Relaxed structures from a DFT study of H at the coincidence interface of Cu(111) with Al-terminated wurtzite AlN(0001)

They can include metastable forms and reference structures, such as a clean host or a free molecule. Learned potentials proposed many of the starting structures, and made any amorphous part.

A periodic cell (Al36Cu91HN36), relaxed in r2SCAN with the first 31 atoms held:
164
Lattice="8.849 2.1896 0 -6.3207 6.5687 0 0 0 24.834" pbc="T T T"
Al -0.415 1.695 21.163
Al 2.532 2.424 21.188
Al 5.483 3.158 21.188
Al -2.521 3.887 21.188
Al 0.422 4.62 21.188
Al 3.372 5.347 21.188
Al -4.635 6.074 21.163
Al -1.684 6.802 21.188
Al 1.267 7.54 21.163
N 2.532 8.752 21.696
N -2.098 2.185 21.773
N 0.848 2.913 21.769
N 1.684 5.836 21.773
N 4.638 6.561 21.769
N -3.369 7.286 21.773
N -0.419 8.024 21.769
N 3.796 3.643 21.854
N -1.261 5.103 21.875
Cu 6.308 2.039 23.657
Cu -1.423 2.164 23.677
Cu 3.806 2.225 23.672
Cu 1.15 2.269 23.657
Cu 2.563 4.343 23.672
Cu 5.019 4.361 23.672
Cu 1.365 6.432 23.677
Cu 3.929 6.621 23.657
Cu -3.725 6.712 23.677
Cu 2.532 8.752 23.653
Cu -0.07 4.348 23.751
Cu -2.51 4.449 23.751
Cu -1.202 6.512 23.751
Cu -0.012 1.431 0.856
Cu 5.048 1.423 0.902
Cu 2.508 1.466 0.885
Cu -1.266 3.597 0.935
Cu 1.276 3.639 0.898
Cu 3.802 3.62 0.904
Cu 6.316 3.575 0.881
Cu -5.037 5.829 0.856
Cu -2.531 5.83 0.938
Cu 0.032 5.811 0.936
Cu 2.583 5.817 0.88
Cu 5.083 5.798 0.899
Cu 1.284 7.979 0.855
Cu 1.277 0.671 2.948
Cu 7.602 2.86 2.946
Cu 2.545 7.244 2.946
Cu -2.517 2.854 2.973
Cu 0.019 2.859 2.965
Cu 2.543 2.866 2.966
Cu 5.07 2.864 2.965
Cu -3.781 5.049 2.967
Cu -1.25 5.051 2.984
Cu 1.287 5.054 2.969
Cu 3.809 5.053 2.964
Cu -2.519 7.249 2.975
Cu 0.014 7.248 2.969
Cu -1.247 2.113 5.023
Cu 1.285 2.106 5.017
Cu 3.814 2.111 5.024
Cu 6.339 2.116 5.02
Cu -2.512 4.3 5.041
Cu 0.018 4.295 5.035
Cu 2.544 4.297 5.024
Cu 5.07 4.302 5.029
Cu -3.772 6.488 5.023
Cu -1.245 6.488 5.039
Cu 1.28 6.485 5.02
Cu 3.808 6.487 5.018
Cu 2.546 8.678 5.009
Cu 0.021 1.359 7.072
Cu 2.558 1.357 7.08
Cu 5.079 1.36 7.088
Cu 1.286 3.538 7.087
Cu 3.807 3.543 7.082
Cu -1.246 3.55 7.114
Cu 6.335 3.555 7.084
Cu -5.032 5.731 7.071
Cu -2.506 5.737 7.114
Cu 0.019 5.726 7.102
Cu 2.548 5.728 7.081
Cu 5.075 5.735 7.099
Cu 1.281 7.922 7.066
Cu 1.306 0.6 9.108
Cu 5.069 2.805 9.135
Cu 7.606 2.799 9.106
Cu 1.285 4.966 9.146
Cu 3.812 4.965 9.142
Cu 0.013 7.173 9.133
Cu 2.548 7.161 9.108
Cu -2.506 2.796 9.177
Cu 0.032 2.797 9.152
Cu 2.557 2.791 9.152
Cu -3.768 4.97 9.16
Cu -1.244 4.987 9.212
Cu -2.498 7.185 9.165
Cu 2.548 8.539 11.113
Cu -1.235 2.046 11.218
Cu 1.33 2.048 11.21
Cu 6.331 2.049 11.159
Cu -3.724 6.383 11.212
Cu 1.278 6.422 11.171
Cu 3.808 6.401 11.193
Cu 3.827 2.044 11.289
Cu -2.499 4.213 11.344
Cu 0.034 4.244 11.315
Cu 2.547 4.232 11.268
Cu 5.089 4.233 11.276
Cu -1.226 6.439 11.304
H 0.219 1.063 12.036
Al 2.969 0.767 13.584
Al 5.885 1.471 13.584
Al -2.137 2.223 13.605
Al 0.831 2.952 13.613
Al 3.787 3.669 13.572
Al -4.208 4.414 13.584
Al -1.262 5.125 13.597
Al 1.694 5.845 13.582
Al -0.011 0.034 13.695
N 2.52 2.456 14.249
N 5.468 3.177 14.248
N 3.378 5.378 14.241
N -4.629 6.119 14.239
N 1.255 7.553 14.241
N -0.446 1.744 14.274
N -2.535 3.924 14.258
N 0.421 4.649 14.258
N -1.684 6.827 14.255
Al 5.472 3.177 16.15
Al 3.37 5.367 16.144
Al -0.433 1.729 16.171
Al 2.526 2.447 16.151
Al -2.533 3.91 16.157
Al 0.42 4.636 16.158
Al -4.629 6.099 16.154
Al -1.684 6.825 16.154
Al 1.257 7.55 16.155
N -0.002 0.014 16.75
N 2.953 0.746 16.767
N 5.895 1.475 16.768
N -2.121 2.207 16.774
N 0.844 2.935 16.772
N 3.788 3.664 16.763
N -4.218 4.393 16.766
N -1.265 5.122 16.77
N 1.686 5.849 16.766
Al 0 0.004 18.66
Al 2.954 0.735 18.669
Al 5.897 1.467 18.67
Al -2.112 2.198 18.672
Al 0.847 2.926 18.672
Al 3.792 3.655 18.661
Al -4.215 4.382 18.668
Al -1.264 5.114 18.665
Al 1.685 5.841 18.668
N -0.422 1.711 19.258
N 2.536 2.439 19.285
N 5.471 3.171 19.286
N -2.526 3.903 19.287
N 0.417 4.627 19.287
N 3.371 5.35 19.284
N -4.631 6.086 19.258
N -1.682 6.811 19.287
N 1.262 7.544 19.258

A periodic cell (Al36Cu90HN36), relaxed in r2SCAN with the first 31 atoms held:
163
Lattice="8.849 2.1896 0 -6.3207 6.5687 0 0 0 24.834" pbc="T T T"
Al -0.415 1.695 21.163
Al 2.532 2.424 21.188
Al 5.483 3.158 21.188
Al -2.521 3.887 21.188
Al 0.422 4.62 21.188
Al 3.372 5.347 21.188
Al -4.635 6.074 21.163
Al -1.684 6.802 21.188
Al 1.267 7.54 21.163
N 2.532 8.752 21.696
N -2.098 2.185 21.773
N 0.848 2.913 21.769
N 1.684 5.836 21.773
N 4.638 6.561 21.769
N -3.369 7.286 21.773
N -0.419 8.024 21.769
N 3.796 3.643 21.854
N -1.261 5.103 21.875
Cu 6.308 2.039 23.657
Cu -1.423 2.164 23.677
Cu 3.806 2.225 23.672
Cu 1.15 2.269 23.657
Cu 2.563 4.343 23.672
Cu 5.019 4.361 23.672
Cu 1.365 6.432 23.677
Cu 3.929 6.621 23.657
Cu -3.725 6.712 23.677
Cu 2.532 8.752 23.653
Cu -0.07 4.348 23.751
Cu -2.51 4.449 23.751
Cu -1.202 6.512 23.751
Cu -0.006 1.466 0.861
Cu 2.512 1.502 0.885
Cu 5.055 1.459 0.903
Cu -1.261 3.635 0.942
Cu 6.321 3.614 0.887
Cu 1.281 3.677 0.903
Cu 3.806 3.657 0.909
Cu 0.04 5.848 0.939
Cu 5.087 5.835 0.904
Cu -5.031 5.866 0.858
Cu -2.526 5.868 0.94
Cu 2.588 5.856 0.884
Cu 1.291 8.018 0.86
Cu 1.287 0.746 2.959
Cu -2.508 2.927 2.981
Cu 0.029 2.933 2.976
Cu 2.552 2.937 2.975
Cu 5.08 2.934 2.972
Cu 7.612 2.934 2.956
Cu -3.771 5.124 2.974
Cu -1.237 5.125 2.99
Cu 1.298 5.127 2.981
Cu 3.817 5.125 2.972
Cu -2.509 7.323 2.98
Cu 0.026 7.321 2.972
Cu 2.556 7.319 2.954
Cu 0.032 0.028 5.021
Cu -1.233 2.22 5.037
Cu 1.299 2.215 5.037
Cu 3.828 2.219 5.04
Cu 6.354 2.22 5.029
Cu -2.495 4.409 5.043
Cu 2.559 4.401 5.04
Cu 5.084 4.407 5.036
Cu -3.754 6.599 5.037
Cu -1.227 6.597 5.044
Cu 1.296 6.595 5.032
Cu 3.824 6.596 5.032
Cu 0.035 4.404 5.053
Cu 0.038 1.501 7.09
Cu 2.574 1.506 7.107
Cu 5.097 1.5 7.104
Cu -1.228 3.692 7.119
Cu 1.308 3.687 7.118
Cu 3.828 3.687 7.104
Cu 6.35 3.693 7.096
Cu -5.01 5.882 7.082
Cu -2.474 5.879 7.12
Cu 0.041 5.876 7.123
Cu 2.567 5.872 7.09
Cu 5.101 5.875 7.101
Cu 1.297 8.069 7.086
Cu 1.314 0.798 9.146
Cu 7.629 2.984 9.13
Cu -3.747 5.149 9.144
Cu 3.844 5.15 9.147
Cu 2.566 7.341 9.109
Cu -2.478 2.965 9.19
Cu 0.069 2.969 9.165
Cu 2.569 2.965 9.204
Cu 5.089 2.973 9.158
Cu -1.21 5.148 9.222
Cu 1.317 5.151 9.184
Cu -2.485 7.351 9.174
Cu 0.03 7.358 9.169
Cu 0.053 0.03 11.115
Cu -1.163 2.242 11.227
Cu 6.406 2.28 11.229
Cu -3.755 6.625 11.18
Cu 1.295 6.635 11.229
Cu 3.829 6.652 11.192
Cu 3.853 2.241 11.265
Cu -2.497 4.439 11.308
Cu 0.065 4.466 11.327
Cu 2.617 4.468 11.251
Cu 5.116 4.452 11.294
Cu -1.23 6.645 11.335
H 0.4 2.924 11.894
Al 3.785 3.628 13.549
Al 6.699 4.34 13.59
Al -1.278 5.098 13.601
Al 1.685 5.79 13.594
Al 4.639 6.541 13.59
Al -3.358 7.274 13.576
Al -0.428 7.99 13.592
Al 2.515 8.71 13.606
Al 0.791 2.903 13.65
N -0.451 1.662 14.238
N 2.496 2.411 14.193
N 5.454 3.122 14.249
N -2.53 3.864 14.248
N 3.371 5.324 14.246
N -4.634 6.061 14.238
N 1.256 7.497 14.248
N 0.403 4.603 14.262
N -1.692 6.79 14.263
Al 2.521 2.413 16.125
Al 5.467 3.138 16.148
Al 3.367 5.33 16.146
Al -4.637 6.062 16.146
Al -0.437 1.675 16.151
Al -2.535 3.872 16.151
Al 0.412 4.606 16.161
Al -1.689 6.794 16.158
Al 1.258 7.514 16.154
N 0.837 2.896 16.75
N 3.781 3.624 16.755
N 6.73 4.359 16.763
N -1.273 5.09 16.77
N 1.683 5.813 16.769
N 4.63 6.546 16.763
N -3.376 7.286 16.756
N -0.426 8.009 16.77
N 2.524 8.735 16.755
Al 0.844 2.905 18.662
Al 3.788 3.634 18.656
Al 6.738 4.368 18.667
Al -1.267 5.095 18.665
Al 1.683 5.822 18.669
Al 4.634 6.552 18.667
Al -3.371 7.287 18.662
Al -0.425 8.016 18.67
Al 2.528 8.743 18.661
N -0.423 1.694 19.256
N 2.532 2.422 19.282
N 5.47 3.154 19.283
N -2.527 3.883 19.286
N 0.415 4.607 19.283
N 3.37 5.331 19.283
N -4.631 6.068 19.257
N -1.686 6.795 19.285
N 1.26 7.526 19.26

A slab (Al36Cu91HN36, net moment 0.8 μB), relaxed in r2SCAN with the first 31 atoms held:
164
Lattice="8.849 2.1896 0 -6.3207 6.5687 0 0 0 35.53" pbc="T T F"
Al -0.415 1.694 14.159
Al 2.531 2.423 14.184
Al 5.483 3.157 14.184
Al -2.521 3.886 14.184
Al 0.422 4.619 14.184
Al 3.371 5.346 14.184
Al -4.636 6.073 14.159
Al -1.685 6.801 14.184
Al 1.267 7.539 14.159
N 2.531 8.751 14.692
N -2.099 2.185 14.769
N 0.847 2.913 14.765
N 3.795 3.642 14.85
N 1.684 5.836 14.769
N 4.637 6.56 14.765
N -3.369 7.286 14.769
N -0.42 8.023 14.765
N -1.261 5.102 14.871
Cu 2.531 8.751 16.649
Cu 6.308 2.038 16.653
Cu -1.423 2.163 16.673
Cu 3.805 2.225 16.668
Cu 1.149 2.268 16.653
Cu -0.071 4.347 16.747
Cu 2.562 4.343 16.668
Cu -2.511 4.448 16.747
Cu 5.018 4.36 16.668
Cu 1.365 6.431 16.673
Cu -1.203 6.511 16.747
Cu 3.928 6.621 16.653
Cu -3.726 6.712 16.673
H -1.274 5.071 4.884
Al -1.252 5.096 6.48
Al 1.774 5.796 6.516
Al -6.221 6.546 6.525
Al 2.883 0.754 6.572
Al 0.933 2.891 6.591
Al 3.714 3.672 6.579
Al 4.568 6.565 6.63
Al -2.097 2.201 6.99
Al -0.418 7.998 6.979
N -0.388 1.685 7.2
N 5.443 3.164 7.183
N -2.548 3.922 7.193
N 0.435 4.611 7.164
N -1.723 6.786 7.177
N 1.308 7.531 7.175
N 2.563 2.423 7.334
N 3.39 5.332 7.34
N -4.607 6.068 7.31
Al -2.542 3.93 9.147
Al 0.432 4.616 9.095
Al -1.722 6.775 9.133
Al 1.313 7.517 9.144
Al -0.375 1.686 9.164
Al 2.537 2.424 9.204
Al 5.436 3.166 9.188
Al 3.373 5.342 9.206
Al -4.625 6.073 9.194
N -0.42 8.01 9.65
N -2.103 2.191 9.658
N -1.251 5.1 9.729
N 0.845 2.926 9.754
N 3.791 3.643 9.799
N 1.677 5.824 9.756
N 4.641 6.559 9.786
N -3.362 7.289 9.785
N 2.532 8.749 9.757
Al -0.42 8.014 11.647
Al -2.101 2.19 11.651
Al 0.847 2.921 11.674
Al 3.792 3.642 11.693
Al -1.254 5.101 11.653
Al 1.679 5.826 11.672
Al 4.639 6.559 11.691
Al -3.363 7.288 11.689
Al 2.531 8.75 11.679
N -0.424 1.703 12.222
N 5.488 3.155 12.233
N -4.63 6.074 12.245
N 1.257 7.532 12.224
N 2.533 2.426 12.267
N -2.515 3.886 12.251
N 0.416 4.616 12.266
N 3.368 5.341 12.267
N -1.671 6.799 12.252
Cu 5.039 1.444 18.731
Cu -0.021 1.451 18.685
Cu 2.499 1.49 18.713
Cu 3.795 3.642 18.737
Cu 6.307 3.593 18.712
Cu 1.27 3.663 18.73
Cu 2.581 5.84 18.712
Cu 5.077 5.817 18.73
Cu -5.042 5.851 18.685
Cu 1.279 7.999 18.685
Cu -1.273 3.618 18.765
Cu 0.029 5.833 18.765
Cu -2.54 5.853 18.765
Cu 1.261 0.717 20.781
Cu -2.53 2.894 20.805
Cu 0.006 2.902 20.798
Cu 2.528 2.91 20.802
Cu 5.055 2.904 20.802
Cu 7.588 2.901 20.78
Cu -3.796 5.093 20.798
Cu -1.262 5.095 20.809
Cu 1.277 5.1 20.805
Cu 3.797 5.096 20.802
Cu -2.536 7.293 20.806
Cu 0.001 7.291 20.798
Cu 2.533 7.289 20.78
Cu 2.525 8.742 22.848
Cu -1.266 2.17 22.856
Cu 1.263 2.17 22.858
Cu 3.789 2.174 22.867
Cu 6.318 2.174 22.858
Cu -2.532 4.36 22.862
Cu 0 4.361 22.862
Cu 2.528 4.361 22.867
Cu 5.052 4.361 22.867
Cu -3.798 6.551 22.857
Cu -1.268 6.553 22.863
Cu 1.263 6.554 22.857
Cu 3.787 6.552 22.858
Cu -0.006 1.444 24.921
Cu 2.522 1.443 24.925
Cu 5.051 1.445 24.926
Cu -1.27 3.633 24.923
Cu 1.258 3.632 24.926
Cu 3.787 3.634 24.932
Cu 6.315 3.635 24.925
Cu -5.064 5.824 24.921
Cu -2.536 5.824 24.923
Cu -0.006 5.824 24.923
Cu 2.522 5.824 24.925
Cu 5.049 5.824 24.926
Cu 1.259 8.014 24.92
Cu 1.254 0.708 26.981
Cu -2.538 2.898 26.982
Cu -0.009 2.898 26.981
Cu 2.519 2.897 26.984
Cu 5.048 2.898 26.984
Cu 7.577 2.898 26.981
Cu -3.803 5.088 26.981
Cu -1.274 5.088 26.98
Cu 1.254 5.088 26.981
Cu 3.782 5.088 26.984
Cu -2.538 7.278 26.982
Cu -0.009 7.278 26.981
Cu 2.518 7.277 26.981
Cu -1.273 2.167 29.023
Cu 1.255 2.166 29.024
Cu 3.784 2.167 29.024
Cu 6.313 2.167 29.024
Cu -2.538 4.357 29.022
Cu -0.01 4.356 29.022
Cu 2.519 4.356 29.025
Cu 5.048 4.357 29.024
Cu -3.801 6.546 29.023
Cu -1.273 6.546 29.022
Cu 1.255 6.546 29.023
Cu 3.783 6.547 29.024
Cu 2.52 8.736 29.024

A slab (Al36Cu91N36, net moment 0.2 μB), relaxed in r2SCAN with the first 31 atoms held:
163
Lattice="8.849 2.1896 0 -6.3207 6.5687 0 0 0 35.53" pbc="T T F"
Al -0.415 1.694 14.159
Al 2.531 2.423 14.184
Al 5.483 3.157 14.184
Al -2.521 3.886 14.184
Al 0.422 4.619 14.184
Al 3.371 5.346 14.184
Al -4.636 6.073 14.159
Al -1.685 6.801 14.184
Al 1.267 7.539 14.159
N 2.531 8.751 14.692
N -2.099 2.185 14.769
N 0.847 2.913 14.765
N 3.795 3.642 14.85
N 1.684 5.836 14.769
N 4.637 6.56 14.765
N -3.369 7.286 14.769
N -0.42 8.023 14.765
N -1.261 5.102 14.871
Cu 2.531 8.751 16.649
Cu 6.308 2.038 16.653
Cu -1.423 2.163 16.673
Cu 3.805 2.225 16.668
Cu 1.149 2.268 16.653
Cu -0.071 4.347 16.747
Cu 2.562 4.343 16.668
Cu -2.511 4.448 16.747
Cu 5.018 4.36 16.668
Cu 1.365 6.431 16.673
Cu -1.203 6.511 16.747
Cu 3.928 6.621 16.653
Cu -3.726 6.712 16.673
Al 3.734 3.66 6.516
Al -1.261 5.101 6.492
Al -6.257 6.544 6.504
Al 0.893 2.917 6.57
Al 1.725 5.803 6.568
Al 4.606 6.593 6.598
Al -3.413 7.282 6.6
Al -2.092 2.202 6.933
Al -0.419 7.999 6.931
N -0.39 1.685 7.202
N 5.454 3.164 7.184
N -2.539 3.917 7.222
N 0.418 4.616 7.212
N -1.711 6.786 7.22
N 1.296 7.529 7.202
N 2.549 2.417 7.266
N 3.393 5.344 7.264
N -4.632 6.074 7.299
Al 0.425 4.615 9.13
Al -0.381 1.686 9.16
Al 2.534 2.424 9.163
Al 5.447 3.166 9.181
Al -2.536 3.92 9.165
Al 3.376 5.344 9.161
Al -4.632 6.074 9.187
Al -1.71 6.781 9.164
Al 1.303 7.523 9.159
N -2.101 2.187 9.684
N -0.419 8.017 9.685
N 0.851 2.919 9.751
N 3.788 3.645 9.767
N -1.255 5.1 9.754
N 1.688 5.823 9.75
N 4.636 6.557 9.773
N -3.367 7.294 9.772
N 2.531 8.751 9.762
Al -2.101 2.188 11.656
Al 0.85 2.917 11.671
Al 3.79 3.644 11.675
Al -1.257 5.101 11.667
Al 1.685 5.825 11.67
Al 4.636 6.557 11.684
Al -3.366 7.292 11.683
Al -0.42 8.019 11.657
Al 2.531 8.751 11.679
N -0.422 1.704 12.228
N 5.482 3.158 12.239
N -4.629 6.073 12.243
N 1.259 7.531 12.228
N 2.536 2.428 12.266
N -2.519 3.886 12.256
N 0.419 4.615 12.265
N 3.37 5.339 12.267
N -1.675 6.802 12.256
Cu 5.04 1.443 18.731
Cu -0.02 1.451 18.685
Cu 2.499 1.49 18.713
Cu 3.796 3.641 18.737
Cu 6.307 3.593 18.712
Cu 1.27 3.663 18.73
Cu 2.581 5.839 18.712
Cu 5.077 5.817 18.73
Cu -5.042 5.851 18.685
Cu 1.279 7.999 18.685
Cu -1.272 3.617 18.765
Cu 0.029 5.832 18.766
Cu -2.539 5.852 18.766
Cu 1.262 0.716 20.781
Cu -2.529 2.894 20.805
Cu 0.006 2.902 20.798
Cu 2.528 2.909 20.802
Cu 5.056 2.903 20.802
Cu 7.588 2.901 20.78
Cu -3.795 5.093 20.798
Cu -1.262 5.095 20.81
Cu 1.277 5.099 20.805
Cu 3.798 5.096 20.802
Cu -2.535 7.293 20.806
Cu 0.002 7.291 20.798
Cu 2.533 7.288 20.781
Cu 2.526 8.741 22.849
Cu -1.265 2.169 22.857
Cu 1.264 2.17 22.858
Cu 3.79 2.173 22.867
Cu 6.319 2.174 22.858
Cu -2.532 4.359 22.863
Cu 0 4.36 22.863
Cu 2.528 4.361 22.867
Cu 5.053 4.36 22.867
Cu -3.797 6.551 22.857
Cu -1.267 6.552 22.863
Cu 1.263 6.553 22.857
Cu 3.788 6.551 22.858
Cu -0.006 1.443 24.921
Cu 2.523 1.443 24.926
Cu 5.052 1.444 24.926
Cu -1.27 3.633 24.924
Cu 1.259 3.632 24.926
Cu 3.787 3.633 24.932
Cu 6.316 3.634 24.926
Cu -5.064 5.824 24.921
Cu -2.535 5.823 24.923
Cu -0.005 5.823 24.923
Cu 2.522 5.823 24.926
Cu 5.05 5.824 24.926
Cu 1.259 8.014 24.921
Cu 1.255 0.708 26.982
Cu -2.537 2.898 26.982
Cu -0.008 2.897 26.981
Cu 2.52 2.897 26.984
Cu 5.049 2.897 26.984
Cu 7.577 2.897 26.981
Cu -3.803 5.088 26.981
Cu -1.273 5.088 26.98
Cu 1.255 5.087 26.982
Cu 3.783 5.087 26.984
Cu -2.537 7.277 26.982
Cu -0.008 7.277 26.981
Cu 2.519 7.277 26.981
Cu -1.272 2.166 29.023
Cu 1.256 2.166 29.025
Cu 3.785 2.166 29.025
Cu 6.314 2.167 29.024
Cu -2.537 4.356 29.022
Cu -0.009 4.355 29.022
Cu 2.52 4.356 29.025
Cu 5.049 4.356 29.024
Cu -3.8 6.545 29.023
Cu -1.272 6.546 29.022
Cu 1.256 6.545 29.023
Cu 3.784 6.546 29.024
Cu 2.521 8.735 29.024

A slab (Al36Cu91HN36, net moment 0.8 μB), relaxed in r2SCAN with the first 31 atoms held:
164
Lattice="8.849 2.1896 0 -6.3207 6.5687 0 0 0 35.53" pbc="T T F"
Al -0.415 1.694 14.159
Al 2.531 2.423 14.184
Al 5.483 3.157 14.184
Al -2.521 3.886 14.184
Al 0.422 4.619 14.184
Al 3.371 5.346 14.184
Al -4.636 6.073 14.159
Al -1.685 6.801 14.184
Al 1.267 7.539 14.159
N 2.531 8.751 14.692
N -2.099 2.185 14.769
N 0.847 2.913 14.765
N 3.795 3.642 14.85
N 1.684 5.836 14.769
N 4.637 6.56 14.765
N -3.369 7.286 14.769
N -0.42 8.023 14.765
N -1.261 5.102 14.871
Cu 2.531 8.751 16.649
Cu 6.308 2.038 16.653
Cu -1.423 2.163 16.673
Cu 3.805 2.225 16.668
Cu 1.149 2.268 16.653
Cu -0.071 4.347 16.747
Cu 2.562 4.343 16.668
Cu -2.511 4.448 16.747
Cu 5.018 4.36 16.668
Cu 1.365 6.431 16.673
Cu -1.203 6.511 16.747
Cu 3.928 6.621 16.653
Cu -3.726 6.712 16.673
H -3.508 7.202 4.91
Al -2.103 2.207 6.502
Al 3.792 3.666 6.504
Al -3.365 7.296 6.498
Al -1.201 5.083 6.551
Al 1.65 5.765 6.576
Al -0.423 8.006 6.56
Al 0.844 2.991 6.653
Al 4.643 6.536 6.965
Al 2.518 8.751 7.052
N -0.414 1.733 7.216
N 2.529 2.427 7.181
N 5.492 3.162 7.192
N -2.496 3.892 7.245
N -4.612 6.079 7.244
N -1.695 6.788 7.185
N 1.257 7.49 7.229
N 3.343 5.339 7.267
N 0.417 4.628 7.358
Al 2.541 2.428 9.11
Al 5.48 3.157 9.113
Al -1.685 6.802 9.106
Al -0.428 1.744 9.181
Al -2.492 3.882 9.175
Al 0.422 4.621 9.222
Al 3.349 5.319 9.189
Al -4.595 6.091 9.209
Al 1.231 7.495 9.182
N 2.97 0.74 9.747
N 3.8 3.629 9.743
N 4.643 6.55 9.716
N -0.436 8.023 9.736
N 2.521 8.754 9.661
N 0.865 2.909 9.764
N 6.736 4.369 9.757
N -1.269 5.117 9.775
N 1.69 5.829 9.797
Al 0.858 2.911 11.682
Al 3.798 3.634 11.658
Al 6.738 4.371 11.677
Al -1.266 5.11 11.678
Al 1.687 5.829 11.699
Al 4.64 6.552 11.669
Al -3.356 7.3 11.668
Al -0.431 8.025 11.662
Al 2.525 8.753 11.655
N -0.418 1.696 12.224
N -4.632 6.074 12.205
N 1.261 7.541 12.225
N 2.541 2.428 12.267
N 5.475 3.158 12.261
N -2.525 3.889 12.26
N 0.416 4.612 12.267
N 3.378 5.335 12.257
N -1.681 6.804 12.27
Cu 5.039 1.444 18.731
Cu -0.02 1.451 18.685
Cu 2.499 1.49 18.713
Cu 3.795 3.642 18.737
Cu 6.307 3.593 18.712
Cu 1.27 3.663 18.73
Cu 2.581 5.84 18.712
Cu 5.077 5.817 18.73
Cu -5.042 5.851 18.685
Cu 1.279 8 18.685
Cu -1.273 3.618 18.765
Cu 0.029 5.833 18.765
Cu -2.54 5.853 18.765
Cu 1.261 0.717 20.781
Cu -2.53 2.894 20.805
Cu 0.006 2.902 20.798
Cu 2.528 2.91 20.802
Cu 5.055 2.904 20.802
Cu 7.588 2.901 20.78
Cu -3.796 5.093 20.798
Cu -1.262 5.095 20.809
Cu 1.277 5.099 20.805
Cu 3.797 5.096 20.802
Cu -2.536 7.293 20.806
Cu 0.001 7.291 20.798
Cu 2.533 7.289 20.78
Cu 2.525 8.741 22.849
Cu -1.265 2.17 22.856
Cu 1.263 2.17 22.858
Cu 3.789 2.173 22.867
Cu 6.318 2.174 22.858
Cu -2.532 4.36 22.863
Cu 0 4.361 22.863
Cu 2.528 4.361 22.867
Cu 5.052 4.361 22.867
Cu -3.798 6.551 22.857
Cu -1.268 6.553 22.863
Cu 1.263 6.554 22.857
Cu 3.787 6.552 22.858
Cu -0.006 1.443 24.921
Cu 2.522 1.443 24.925
Cu 5.051 1.445 24.926
Cu -1.27 3.633 24.923
Cu 1.258 3.632 24.926
Cu 3.787 3.634 24.932
Cu 6.315 3.635 24.925
Cu -5.064 5.824 24.921
Cu -2.536 5.823 24.923
Cu -0.006 5.824 24.923
Cu 2.522 5.824 24.926
Cu 5.049 5.824 24.926
Cu 1.259 8.014 24.921
Cu 1.254 0.708 26.981
Cu -2.538 2.898 26.982
Cu -0.009 2.897 26.981
Cu 2.519 2.897 26.984
Cu 5.048 2.898 26.984
Cu 7.576 2.898 26.981
Cu -3.803 5.088 26.981
Cu -1.274 5.088 26.98
Cu 1.254 5.087 26.982
Cu 3.782 5.088 26.984
Cu -2.538 7.277 26.982
Cu -0.009 7.277 26.981
Cu 2.518 7.277 26.981
Cu -1.273 2.167 29.023
Cu 1.255 2.166 29.024
Cu 3.784 2.167 29.025
Cu 6.313 2.167 29.024
Cu -2.538 4.357 29.022
Cu -0.01 4.356 29.022
Cu 2.519 4.356 29.025
Cu 5.048 4.357 29.024
Cu -3.801 6.546 29.023
Cu -1.273 6.546 29.022
Cu 1.255 6.546 29.023
Cu 3.783 6.546 29.024
Cu 2.52 8.735 29.024
